Relaxed point defects in ZnSe2Li2 (P-4m2)

Each is one defect in a periodic cell, named by the atoms that it adds and removes. Nearby atoms may have rearranged, and its site needn't be the most stable one. Unless it was free, the lattice is the bulk crystal's, which may come from another functional.

One Li vacancy (Li95Se96Zn48, charge -1), relaxed in r2SCAN+rVV10:
239
Lattice="16.4181 0 0 0 16.4181 0 0 0 17.3067" pbc="T T T"
Zn 0.006 0.007 0.001
Zn 4.098 0.007 0.001
Zn 0.006 4.097 0.001
Zn 4.098 4.097 0.001
Zn 0.002 8.209 0.009
Zn 4.102 8.209 0.01
Zn 8.216 8.216 0.001
Zn 12.307 8.216 0.001
Zn 0.002 12.314 0.009
Zn 4.102 12.314 0.01
Zn 8.216 12.307 0.002
Zn 12.307 12.307 0.002
Se 8.213 6.16 1.347
Se 12.309 6.16 1.347
Se 8.213 14.363 1.347
Se 12.309 14.363 1.347
Se 0.007 2.052 1.369
Se 4.097 2.053 1.369
Se 8.208 2.052 1.354
Se 12.314 2.052 1.354
Se 0.005 6.153 1.36
Se 4.1 6.153 1.36
Se -0.001 10.261 1.365
Se 4.106 10.262 1.365
Se 8.208 10.261 1.365
Se 12.314 10.261 1.365
Se 0.005 14.37 1.36
Se 4.1 14.37 1.36
Zn 2.052 2.052 2.75
Zn 6.155 2.052 2.698
Zn 10.261 2.052 2.697
Zn 14.367 2.053 2.699
Zn 2.052 6.133 2.73
Zn 6.163 6.159 2.697
Zn 10.261 6.156 2.701
Zn 14.359 6.159 2.698
Zn 2.052 10.262 2.72
Zn 6.154 10.262 2.715
Zn 10.261 10.262 2.714
Zn 14.369 10.262 2.716
Zn 2.052 14.39 2.73
Zn 6.163 14.364 2.698
Zn 10.261 14.367 2.701
Zn 14.359 14.364 2.698
Se 10.261 -0.001 4.125
Se 6.173 4.112 4.114
Se 10.261 4.106 4.125
Se 14.35 4.112 4.114
Se 2.052 8.204 4.137
Se 6.154 8.208 4.133
Se 10.261 8.207 4.135
Se 14.369 8.207 4.133
Se 2.052 12.319 4.137
Se 6.154 12.316 4.133
Se 10.261 12.316 4.135
Se 14.369 12.316 4.134
Se 6.173 16.411 4.114
Se 14.35 16.411 4.115
Se 2.052 0.012 4.16
Se 2.052 4.093 4.16
Li 4.126 0.031 5.563
Li 12.31 -0.002 5.559
Li 16.397 0.031 5.564
Li 4.126 4.073 5.563
Li 8.213 4.106 5.559
Li 12.31 4.106 5.559
Li 16.397 4.073 5.564
Li 0.005 8.193 5.575
Li 4.1 8.193 5.575
Li 8.205 8.204 5.561
Li 12.318 8.204 5.561
Li 0.005 12.33 5.575
Li 4.1 12.331 5.575
Li 8.205 12.319 5.561
Li 12.318 12.319 5.561
Li 8.213 16.416 5.559
Li 6.191 2.053 5.674
Li 10.262 2.053 5.688
Li 14.332 2.053 5.674
Li 2.052 6.135 5.716
Li 6.142 6.146 5.702
Li 14.381 6.146 5.702
Li 10.262 6.154 5.7
Li 2.052 10.262 5.699
Li 6.15 10.262 5.698
Li 10.261 10.262 5.699
Li 14.372 10.262 5.698
Li 2.052 14.388 5.717
Li 6.142 14.377 5.702
Li 10.262 14.369 5.7
Li 14.381 14.377 5.703
Li 2.053 2.053 5.899
Se 4.188 2.052 7.077
Se 8.229 2.052 7.133
Se 12.294 2.052 7.133
Se 16.335 2.053 7.077
Se 0.009 6.139 7.149
Se 4.096 6.139 7.149
Se 8.204 6.154 7.141
Se 12.319 6.154 7.141
Se 0.001 10.262 7.143
Se 4.104 10.262 7.143
Se 8.207 10.262 7.141
Se 12.316 10.262 7.142
Se 0.009 14.384 7.15
Se 4.095 14.384 7.15
Se 8.204 14.369 7.141
Se 12.319 14.369 7.141
Li 6.148 2.052 8.618
Li 10.261 2.052 8.646
Li 14.374 2.052 8.618
Li 10.261 6.15 8.649
Li 10.261 14.373 8.649
Li 8.197 0.007 8.656
Li 12.326 0.007 8.656
Li 0.134 0.134 8.654
Li 3.97 0.134 8.653
Li 0.134 3.972 8.653
Li 3.97 3.971 8.653
Li 8.197 4.097 8.656
Li 12.326 4.098 8.656
Li 2.052 6.149 8.689
Li 6.122 6.123 8.653
Li 14.4 6.123 8.653
Li 0.007 8.198 8.651
Li 4.097 8.198 8.651
Li 8.2 8.2 8.653
Li 12.323 8.2 8.653
Li 2.052 10.261 8.661
Li 6.15 10.261 8.658
Li 10.261 10.261 8.653
Li 14.372 10.261 8.658
Li 0.007 12.325 8.651
Li 4.097 12.325 8.651
Li 8.2 12.323 8.653
Li 12.323 12.323 8.653
Li 2.052 14.373 8.689
Li 6.122 14.4 8.654
Li 14.4 14.4 8.654
Se 6.139 0.009 10.157
Se 10.261 0.001 10.164
Se 14.384 0.009 10.157
Se 6.139 4.096 10.157
Se 10.261 4.104 10.163
Se 14.384 4.096 10.157
Se 2.052 4.189 10.23
Se 2.052 8.229 10.174
Se 6.154 8.204 10.166
Se 10.261 8.207 10.165
Se 14.369 8.204 10.166
Se 2.052 12.294 10.175
Se 6.154 12.319 10.166
Se 10.261 12.316 10.165
Se 14.369 12.319 10.166
Se 2.052 16.334 10.23
Li 2.052 2.052 11.403
Li 6.134 2.052 11.589
Li 10.261 2.053 11.608
Li 14.388 2.053 11.59
Li 6.146 6.142 11.604
Li 14.377 6.142 11.604
Li 2.052 6.192 11.634
Li 10.261 6.15 11.609
Li 2.052 10.261 11.62
Li 6.154 10.261 11.607
Li 10.261 10.262 11.607
Li 14.369 10.261 11.608
Li 2.052 14.33 11.634
Li 6.146 14.381 11.605
Li 10.261 14.373 11.609
Li 14.377 14.381 11.605
Li 8.192 0.005 11.732
Li 12.33 0.005 11.733
Li 0.031 4.126 11.744
Li 4.073 4.126 11.744
Li 8.192 4.1 11.732
Li 12.33 4.1 11.732
Li 4.106 8.212 11.749
Li 8.204 8.205 11.747
Li 12.319 8.205 11.747
Li 16.416 8.213 11.749
Li 4.107 12.31 11.749
Li 8.204 12.318 11.747
Li 12.319 12.318 11.747
Li 16.416 12.31 11.749
Li 0.031 16.396 11.745
Li 4.073 16.396 11.745
Se 0.012 2.052 13.147
Se 4.092 2.052 13.147
Se 8.203 2.052 13.17
Se 12.319 2.052 13.17
Se 4.112 6.173 13.194
Se 8.207 6.153 13.174
Se 12.316 6.153 13.175
Se 16.411 6.173 13.194
Se -0.001 10.261 13.183
Se 4.106 10.261 13.183
Se 8.207 10.261 13.173
Se 12.315 10.261 13.173
Se 4.112 14.349 13.195
Se 16.411 14.349 13.195
Se 8.207 14.369 13.175
Se 12.316 14.369 13.175
Zn 2.052 2.052 14.556
Zn 6.132 2.052 14.576
Zn 10.261 2.053 14.586
Zn 14.39 2.053 14.576
Zn 2.052 6.155 14.608
Zn 6.159 6.163 14.609
Zn 10.261 6.154 14.591
Zn 14.364 6.163 14.609
Zn 2.052 10.261 14.609
Zn 6.156 10.261 14.606
Zn 10.261 10.261 14.593
Zn 14.367 10.261 14.606
Zn 2.052 14.367 14.608
Zn 6.159 14.359 14.61
Zn 10.261 14.369 14.591
Zn 14.364 14.359 14.61
Se 2.052 0.006 15.94
Se 6.153 0.004 15.948
Se 10.261 -0.001 15.943
Se 14.369 0.005 15.948
Se 2.052 4.098 15.94
Se 6.153 4.1 15.948
Se 10.261 4.106 15.943
Se 14.369 4.1 15.948
Se 10.261 8.208 15.944
Se 10.261 12.315 15.944
Se 2.052 8.208 15.955
Se 6.161 8.213 15.962
Se 14.362 8.213 15.962
Se 2.052 12.315 15.956
Se 6.161 12.309 15.962
Se 14.362 12.309 15.962
Zn 8.209 0.003 17.298
Zn 12.314 0.003 17.298
Zn 8.209 4.102 17.298
Zn 12.314 4.102 17.298
